Relaxed structures from a DFT study of a single Cu adatom at a close-packed step, with Al in every second site of its edge, of Cu(100)

They can include metastable forms and reference structures, such as a clean host or a free molecule. Learned potentials proposed many of the starting structures, and made any amorphous part.

A clean slab (Al2Cu78), relaxed in r2SCAN+rVV10 with the first 40 atoms held:
80
Lattice="10.0709 0 0 1.2589 11.4688 0 0 0 22.9" pbc="T T F"
Cu 1.259 7.6 2
Cu 3.777 7.6 2
Cu 6.294 7.6 2
Cu 8.812 7.6 2
Cu 1.259 10.087 2.391
Cu 3.777 10.087 2.391
Cu 6.294 10.087 2.391
Cu 8.812 10.087 2.391
Cu 2.518 1.105 2.782
Cu 5.035 1.105 2.782
Cu 7.553 1.105 2.782
Cu 10.071 1.105 2.782
Cu 2.518 3.593 3.172
Cu 5.035 3.593 3.172
Cu 7.553 3.593 3.172
Cu 10.071 3.593 3.172
Cu 2.518 6.08 3.563
Cu 5.035 6.08 3.563
Cu 7.553 6.08 3.563
Cu 10.071 6.08 3.563
Cu 2.518 8.567 3.954
Cu 5.035 8.567 3.954
Cu 7.553 8.567 3.954
Cu 10.071 8.567 3.954
Cu 2.518 11.054 4.345
Cu 5.035 11.054 4.345
Cu 7.553 11.054 4.345
Cu 10.071 11.054 4.345
Cu 1.259 2.073 4.736
Cu 3.777 2.073 4.736
Cu 6.294 2.073 4.736
Cu 8.812 2.073 4.736
Cu 1.259 4.56 5.127
Cu 3.777 4.56 5.127
Cu 6.294 4.56 5.127
Cu 8.812 4.56 5.127
Cu 1.259 7.047 5.517
Cu 3.777 7.047 5.517
Cu 6.294 7.047 5.517
Cu 8.812 7.047 5.517
Cu 1.26 9.544 5.926
Cu 3.778 9.538 5.927
Cu 6.295 9.544 5.926
Cu 8.813 9.538 5.927
Cu 2.518 0.536 6.321
Cu 5.035 0.539 6.319
Cu 7.553 0.536 6.321
Cu 10.071 0.539 6.319
Cu 2.518 3.022 6.701
Cu 5.036 3.022 6.701
Cu 7.553 3.022 6.701
Cu 10.072 3.022 6.701
Cu 2.518 5.51 7.084
Cu 5.037 5.51 7.084
Cu 7.553 5.51 7.084
Cu 10.072 5.51 7.084
Cu 2.514 7.997 7.448
Cu 5.038 7.997 7.449
Cu 7.549 7.997 7.448
Cu 10.074 7.997 7.449
Cu 2.514 10.542 7.931
Cu 5.034 10.54 7.93
Cu 7.55 10.542 7.931
Cu 10.069 10.54 7.93
Cu 1.258 1.533 8.237
Cu 3.777 1.528 8.236
Cu 6.294 1.533 8.237
Cu 8.812 1.528 8.236
Cu 1.26 4.003 8.61
Cu 3.778 3.995 8.607
Cu 6.296 4.003 8.61
Cu 8.814 3.995 8.607
Cu 1.259 6.475 8.993
Cu 3.777 6.471 8.986
Cu 6.295 6.475 8.993
Cu 8.813 6.471 8.986
Cu 1.256 8.941 9.33
Cu 6.292 8.941 9.33
Al 3.774 8.962 9.394
Al 8.809 8.962 9.394

A clean slab (Al2Cu78), relaxed in PBEsol with the first 40 atoms held:
80
Lattice="10.08 0 0 1.26 11.4791 0 0 0 22.9206" pbc="T T F"
Cu 1.26 7.607 2.002
Cu 3.78 7.607 2.002
Cu 6.3 7.607 2.002
Cu 8.82 7.607 2.002
Cu 1.26 10.096 2.393
Cu 3.78 10.096 2.393
Cu 6.3 10.096 2.393
Cu 8.82 10.096 2.393
Cu 2.52 1.106 2.784
Cu 5.04 1.106 2.784
Cu 7.56 1.106 2.784
Cu 10.08 1.106 2.784
Cu 2.52 3.596 3.175
Cu 5.04 3.596 3.175
Cu 7.56 3.596 3.175
Cu 10.08 3.596 3.175
Cu 2.52 6.085 3.566
Cu 5.04 6.085 3.566
Cu 7.56 6.085 3.566
Cu 10.08 6.085 3.566
Cu 2.52 8.575 3.958
Cu 5.04 8.575 3.958
Cu 7.56 8.575 3.958
Cu 10.08 8.575 3.958
Cu 2.52 11.064 4.349
Cu 5.04 11.064 4.349
Cu 7.56 11.064 4.349
Cu 10.08 11.064 4.349
Cu 1.26 2.075 4.74
Cu 3.78 2.075 4.74
Cu 6.3 2.075 4.74
Cu 8.82 2.075 4.74
Cu 1.26 4.564 5.131
Cu 3.78 4.564 5.131
Cu 6.3 4.564 5.131
Cu 8.82 4.564 5.131
Cu 1.26 7.053 5.522
Cu 3.78 7.053 5.522
Cu 6.3 7.053 5.522
Cu 8.82 7.053 5.522
Cu 3.781 9.548 5.931
Cu 8.821 9.548 5.931
Cu 1.261 9.554 5.929
Cu 6.301 9.554 5.929
Cu 2.52 0.536 6.324
Cu 5.04 0.54 6.321
Cu 7.56 0.536 6.324
Cu 10.08 0.54 6.321
Cu 2.52 3.027 6.703
Cu 5.041 3.027 6.703
Cu 7.56 3.027 6.703
Cu 10.081 3.027 6.703
Cu 2.52 5.516 7.087
Cu 5.041 5.516 7.087
Cu 7.56 5.516 7.087
Cu 10.081 5.516 7.087
Cu 2.516 8.005 7.451
Cu 5.043 8.005 7.451
Cu 7.556 8.005 7.451
Cu 10.083 8.005 7.451
Cu 2.517 10.555 7.934
Cu 5.04 10.552 7.933
Cu 7.556 10.555 7.934
Cu 10.08 10.552 7.933
Cu 1.26 1.538 8.235
Cu 3.78 1.533 8.235
Cu 6.3 1.538 8.235
Cu 8.82 1.533 8.235
Cu 1.261 4.01 8.61
Cu 3.781 4.001 8.607
Cu 6.301 4.01 8.61
Cu 8.821 4.001 8.607
Cu 1.26 6.485 8.994
Cu 3.78 6.477 8.986
Cu 6.3 6.485 8.994
Cu 8.82 6.477 8.986
Cu 1.258 8.951 9.328
Cu 6.298 8.951 9.328
Al 3.778 8.969 9.39
Al 8.818 8.969 9.39

A clean slab (Al2Cu78), relaxed in RPBE with the first 40 atoms held:
80
Lattice="10.3891 0 0 1.2986 11.8312 0 0 0 23.6236" pbc="T T F"
Cu 1.299 7.84 2.063
Cu 3.896 7.84 2.063
Cu 6.493 7.84 2.063
Cu 9.091 7.84 2.063
Cu 1.299 10.406 2.466
Cu 3.896 10.406 2.466
Cu 6.493 10.406 2.466
Cu 9.091 10.406 2.466
Cu 2.597 1.14 2.87
Cu 5.194 1.14 2.87
Cu 7.792 1.14 2.87
Cu 10.389 1.14 2.87
Cu 2.597 3.706 3.273
Cu 5.194 3.706 3.273
Cu 7.792 3.706 3.273
Cu 10.389 3.706 3.273
Cu 2.597 6.272 3.676
Cu 5.194 6.272 3.676
Cu 7.792 6.272 3.676
Cu 10.389 6.272 3.676
Cu 2.597 8.838 4.079
Cu 5.194 8.838 4.079
Cu 7.792 8.838 4.079
Cu 10.389 8.838 4.079
Cu 2.597 11.403 4.482
Cu 5.194 11.403 4.482
Cu 7.792 11.403 4.482
Cu 10.389 11.403 4.482
Cu 1.299 2.138 4.886
Cu 3.896 2.138 4.886
Cu 6.493 2.138 4.886
Cu 9.091 2.138 4.886
Cu 1.299 4.704 5.289
Cu 3.896 4.704 5.289
Cu 6.493 4.704 5.289
Cu 9.091 4.704 5.289
Cu 1.299 7.27 5.692
Cu 3.896 7.27 5.692
Cu 6.493 7.27 5.692
Cu 9.091 7.27 5.692
Cu 1.299 9.845 6.106
Cu 3.897 9.836 6.11
Cu 6.494 9.845 6.106
Cu 9.092 9.836 6.11
Cu 2.598 0.549 6.519
Cu 7.792 0.549 6.519
Cu 5.194 0.552 6.517
Cu 10.389 0.552 6.517
Cu 2.598 3.119 6.908
Cu 5.195 3.119 6.909
Cu 7.792 3.119 6.908
Cu 10.39 3.119 6.909
Cu 2.597 5.684 7.307
Cu 5.195 5.685 7.307
Cu 7.792 5.684 7.307
Cu 10.39 5.685 7.307
Cu 2.59 8.248 7.678
Cu 5.202 8.248 7.678
Cu 7.784 8.248 7.678
Cu 10.396 8.248 7.678
Cu 2.596 10.876 8.177
Cu 5.194 10.874 8.177
Cu 7.79 10.876 8.177
Cu 10.388 10.874 8.177
Cu 1.298 1.586 8.481
Cu 3.897 1.582 8.482
Cu 6.493 1.586 8.481
Cu 9.091 1.582 8.482
Cu 1.3 4.131 8.872
Cu 3.897 4.128 8.87
Cu 6.494 4.131 8.872
Cu 9.091 4.128 8.87
Cu 1.298 6.681 9.268
Cu 3.896 6.689 9.263
Cu 6.493 6.681 9.268
Cu 9.091 6.689 9.263
Cu 1.298 9.229 9.62
Al 3.894 9.242 9.629
Cu 6.492 9.229 9.62
Al 9.089 9.242 9.629
